Relaxed point defects in NiPd3Si4 (P21/m)

Each is one defect in a periodic cell, named by the atoms that it adds and removes. Nearby atoms may have rearranged, and its site needn't be the most stable one. Unless it was free, the lattice is the bulk crystal's, which may come from another functional.

One Ni vacancy (Ni11Pd36Si48), relaxed in r2SCAN:
95
Lattice="10.9428 0 0.0071 -16.4142 -10.2942 -0.0107 -43.7226 -20.5884 -12.0377" pbc="T T T"
Si -50.034 -28.411 -11.573
Si -55.53 -28.304 -11.591
Si -50.043 -24.903 -11.575
Si -44.572 -24.852 -11.571
Si -39.116 -21.451 -11.58
Si -33.62 -21.345 -11.562
Pd -51.932 -26.569 -10.919
Pd -46.452 -26.566 -10.932
Pd -46.461 -23.186 -10.915
Pd -40.981 -23.189 -10.929
Pd -40.991 -19.731 -10.895
Pd -35.497 -19.731 -10.89
Ni -49.191 -26.682 -10.255
Ni -43.719 -23.074 -10.252
Ni -43.708 -26.595 -10.231
Ni -38.237 -23.16 -10.227
Ni -38.242 -19.731 -10.24
Si -47.574 -24.891 -9.623
Si -42.103 -24.864 -9.62
Si -42.082 -21.458 -9.631
Si -36.588 -21.454 -9.596
Si -36.588 -18.007 -9.596
Si -31.139 -18.003 -9.624
Si -40.013 -23.162 -8.702
Si -34.525 -23.141 -8.69
Si -34.49 -19.731 -8.699
Si -29.07 -19.731 -8.681
Si -29.07 -16.299 -8.695
Si -23.582 -16.321 -8.683
Pd -38.308 -21.444 -7.965
Pd -27.365 -18.017 -7.958
Pd -27.369 -14.579 -7.954
Pd -21.897 -14.588 -7.95
Pd -32.832 -21.422 -7.936
Pd -32.832 -18.039 -7.936
Pd -35.561 -21.452 -7.214
Pd -30.089 -21.453 -7.22
Pd -30.089 -18.009 -7.22
Pd -24.618 -18.009 -7.207
Pd -24.618 -14.589 -7.225
Pd -19.147 -14.578 -7.221
Si -37.299 -19.731 -6.484
Si -31.828 -19.731 -6.474
Si -26.366 -16.3 -6.467
Si -20.896 -16.293 -6.459
Si -26.368 -12.873 -6.463
Si -20.894 -12.867 -6.463
Si -28.304 -18.019 -5.59
Si -22.826 -17.998 -5.569
Si -28.3 -14.597 -5.583
Si -22.829 -14.57 -5.579
Si -17.354 -11.168 -5.566
Si -11.889 -11.148 -5.579
Pd -30.046 -16.289 -4.826
Pd -24.578 -16.297 -4.819
Pd -24.575 -12.878 -4.823
Pd -19.106 -12.87 -4.815
Pd -19.104 -9.436 -4.825
Pd -13.63 -9.436 -4.826
Pd -27.304 -16.326 -4.094
Pd -21.83 -16.272 -4.096
Pd -16.359 -12.895 -4.093
Pd -21.833 -12.841 -4.09
Pd -16.357 -9.436 -4.107
Pd -10.89 -9.436 -4.09
Si -25.605 -14.595 -3.359
Si -20.134 -14.572 -3.356
Si -14.666 -11.152 -3.36
Si -20.123 -11.148 -3.355
Si -14.666 -7.72 -3.36
Si -9.18 -7.725 -3.348
Si -7.119 -9.436 -2.451
Si -18.029 -12.859 -2.421
Si -12.601 -12.863 -2.438
Si -12.599 -9.436 -2.439
Si -7.086 -6.013 -2.413
Si -1.658 -6.009 -2.431
Ni -16.422 -11.139 -1.842
Ni -10.953 -11.145 -1.812
Ni -10.953 -7.727 -1.812
Ni -5.479 -7.734 -1.834
Ni -5.48 -4.26 -1.808
Ni -0.009 -4.319 -1.804
Pd -13.692 -11.151 -1.129
Pd -8.194 -11.149 -1.121
Pd -8.194 -7.724 -1.121
Pd -2.749 -7.722 -1.122
Pd -2.732 -4.28 -1.131
Pd 2.739 -4.298 -1.128
Si -10.075 -9.436 -0.465
Si -4.621 -6.008 -0.485
Si 0.85 -2.57 -0.482
Si -4.64 -9.436 -0.356
Si 0.859 -6.014 -0.446
Si 6.33 -2.565 -0.442

One Pd vacancy (Ni12Pd35Si48), relaxed in r2SCAN:
95
Lattice="10.9428 0 0.0071 -16.4142 -10.2942 -0.0107 -43.7226 -20.5884 -12.0377" pbc="T T T"
Si -55.533 -28.318 -11.615
Si -50.041 -28.288 -11.588
Si -50.056 -24.852 -11.582
Si -44.584 -24.904 -11.578
Si -44.569 -21.468 -11.584
Si -39.119 -21.437 -11.604
Pd -51.924 -26.613 -10.914
Pd -46.456 -26.593 -10.91
Pd -40.985 -23.163 -10.906
Pd -46.453 -23.143 -10.911
Pd -40.988 -19.731 -10.931
Pd -35.509 -19.731 -10.9
Ni -32.762 -19.731 -10.261
Ni -49.182 -26.558 -10.232
Ni -43.718 -26.631 -10.235
Ni -43.711 -23.197 -10.228
Ni -38.246 -23.124 -10.231
Ni -38.245 -19.731 -10.242
Si -47.551 -24.862 -9.611
Si -42.079 -24.894 -9.607
Si -42.079 -21.438 -9.606
Si -36.594 -21.435 -9.588
Si -36.594 -18.026 -9.588
Si -31.136 -18.023 -9.599
Si -40.024 -23.135 -8.673
Si -34.505 -23.146 -8.664
Si -34.518 -19.731 -8.689
Si -29.074 -19.731 -8.688
Si -29.081 -16.326 -8.665
Si -23.562 -16.315 -8.657
Pd -32.834 -21.423 -7.974
Pd -32.834 -18.038 -7.974
Pd -38.304 -21.433 -7.948
Pd -27.361 -18.028 -7.941
Pd -27.366 -14.631 -7.946
Pd -21.894 -14.536 -7.943
Pd -35.532 -21.434 -7.196
Pd -30.112 -21.409 -7.207
Pd -30.112 -18.052 -7.207
Pd -24.589 -18.027 -7.189
Pd -24.619 -14.592 -7.219
Pd -19.147 -14.575 -7.215
Si -37.288 -19.731 -6.458
Si -31.846 -16.297 -6.502
Si -26.361 -16.322 -6.452
Si -26.375 -12.87 -6.498
Si -20.89 -12.845 -6.448
Si -31.97 -19.731 -6.226
Si -28.313 -18.017 -5.577
Si -22.832 -14.594 -5.573
Si -17.361 -14.573 -5.57
Si -11.898 -11.15 -5.567
Si -33.717 -18.155 -5.526
Si -17.303 -11.012 -5.515
Pd -30.062 -16.302 -4.842
Pd -24.577 -16.286 -4.822
Pd -24.591 -12.865 -4.838
Pd -19.106 -12.881 -4.819
Pd -19.069 -9.436 -4.769
Pd -13.679 -9.436 -4.76
Pd -27.306 -16.299 -4.096
Pd -21.846 -16.346 -4.115
Pd -21.834 -12.868 -4.092
Pd -16.375 -12.821 -4.111
Pd -10.889 -9.436 -4.099
Si -25.615 -14.57 -3.374
Si -20.144 -14.597 -3.37
Si -20.122 -11.159 -3.356
Si -14.745 -11.108 -3.386
Si -14.745 -7.765 -3.386
Si -9.179 -7.714 -3.349
Si -6.837 -9.436 -2.576
Si -12.626 -12.856 -2.466
Si -1.683 -6.017 -2.459
Si -18.073 -12.847 -2.445
Si -12.584 -9.436 -2.438
Si -7.13 -6.025 -2.437
Ni -16.424 -11.207 -1.801
Ni -10.956 -11.161 -1.829
Ni -10.956 -7.712 -1.829
Ni -5.481 -7.666 -1.794
Ni -5.488 -4.27 -1.817
Ni -0.017 -4.308 -1.813
Pd -13.696 -11.144 -1.148
Pd -8.179 -11.085 -1.149
Pd -8.179 -7.788 -1.149
Pd -2.753 -7.728 -1.141
Pd -2.736 -4.286 -1.128
Pd 2.736 -4.292 -1.124
Si -10.064 -9.436 -0.492
Si -4.627 -9.436 -0.511
Si 0.881 -6.024 -0.464
Si 6.352 -2.554 -0.461
Si -4.615 -5.967 -0.441
Si 0.856 -2.612 -0.438

One Si vacancy (Ni12Pd36Si47), relaxed in r2SCAN:
95
Lattice="10.9428 0 0.0071 -16.4142 -10.2942 -0.0107 -43.7226 -20.5884 -12.0377" pbc="T T T"
Si -55.54 -28.317 -11.59
Si -50.049 -28.302 -11.579
Si -50.057 -24.86 -11.589
Si -44.586 -24.896 -11.585
Si -44.578 -21.454 -11.575
Si -39.126 -21.438 -11.579
Pd -51.927 -26.599 -10.91
Pd -46.463 -26.607 -10.915
Pd -46.456 -23.157 -10.907
Pd -40.992 -23.148 -10.911
Pd -40.987 -19.731 -10.915
Pd -35.507 -19.731 -10.902
Ni -49.181 -26.574 -10.255
Ni -43.71 -23.181 -10.252
Ni -43.713 -26.606 -10.229
Ni -38.241 -23.149 -10.226
Ni -38.263 -19.731 -10.218
Ni -32.762 -19.731 -10.225
Si -47.551 -24.882 -9.611
Si -42.08 -24.873 -9.607
Si -42.077 -21.433 -9.562
Si -36.599 -21.437 -9.593
Si -36.599 -18.025 -9.593
Si -31.135 -18.029 -9.555
Si -39.995 -23.16 -8.687
Si -34.511 -23.155 -8.675
Si -34.513 -19.731 -8.674
Si -29.052 -16.301 -8.68
Si -23.568 -16.306 -8.668
Si -29.112 -19.731 -8.638
Pd -32.876 -21.434 -7.961
Pd -32.876 -18.027 -7.961
Pd -38.294 -21.427 -7.95
Pd -27.351 -18.034 -7.943
Pd -27.358 -14.569 -7.935
Pd -21.886 -14.598 -7.932
Pd -30.088 -21.494 -7.249
Pd -35.552 -21.442 -7.21
Pd -30.088 -17.967 -7.249
Pd -24.609 -18.019 -7.203
Pd -24.615 -14.575 -7.217
Pd -19.144 -14.592 -7.213
Si -37.294 -19.731 -6.454
Si -31.841 -16.376 -6.481
Si -26.36 -16.312 -6.468
Si -20.889 -12.855 -6.465
Si -15.427 -12.791 -6.47
Si -33.691 -18.061 -5.611
Si -28.331 -18.048 -5.584
Si -28.3 -14.588 -5.586
Si -22.829 -14.579 -5.583
Si -17.277 -11.106 -5.6
Si -11.917 -11.119 -5.574
Pd -30.06 -16.325 -4.825
Pd -24.563 -16.314 -4.828
Pd -19.092 -12.853 -4.825
Pd -24.588 -12.842 -4.822
Pd -19.087 -9.436 -4.816
Pd -13.641 -9.436 -4.785
Pd -27.305 -16.308 -4.111
Pd -21.837 -16.268 -4.096
Pd -21.833 -12.859 -4.108
Pd -16.365 -12.898 -4.092
Pd -16.395 -9.436 -4.085
Pd -10.863 -9.436 -4.07
Si -25.597 -14.59 -3.375
Si -20.126 -14.577 -3.371
Si -20.12 -11.15 -3.361
Si -14.701 -11.121 -3.387
Si -14.701 -7.752 -3.387
Si -9.177 -7.722 -3.353
Si -12.611 -9.436 -2.473
Si -18.06 -12.872 -2.442
Si -12.598 -12.86 -2.449
Si -7.094 -9.436 -2.419
Si -7.118 -6.001 -2.435
Si -1.655 -6.012 -2.442
Ni -16.428 -11.177 -1.801
Ni -10.952 -11.145 -1.815
Ni -10.952 -7.728 -1.815
Ni -5.485 -7.695 -1.794
Ni -5.481 -4.262 -1.812
Ni -0.009 -4.317 -1.809
Pd -13.687 -11.147 -1.151
Pd -8.21 -11.15 -1.122
Pd -8.21 -7.722 -1.122
Pd -2.744 -7.726 -1.144
Pd -2.738 -4.29 -1.126
Pd 2.733 -4.288 -1.122
Si -10.082 -9.436 -0.453
Si -4.613 -9.436 -0.468
Si -4.613 -5.985 -0.464
Si 0.862 -6.018 -0.452
Si 0.859 -2.594 -0.46
Si 6.334 -2.561 -0.449
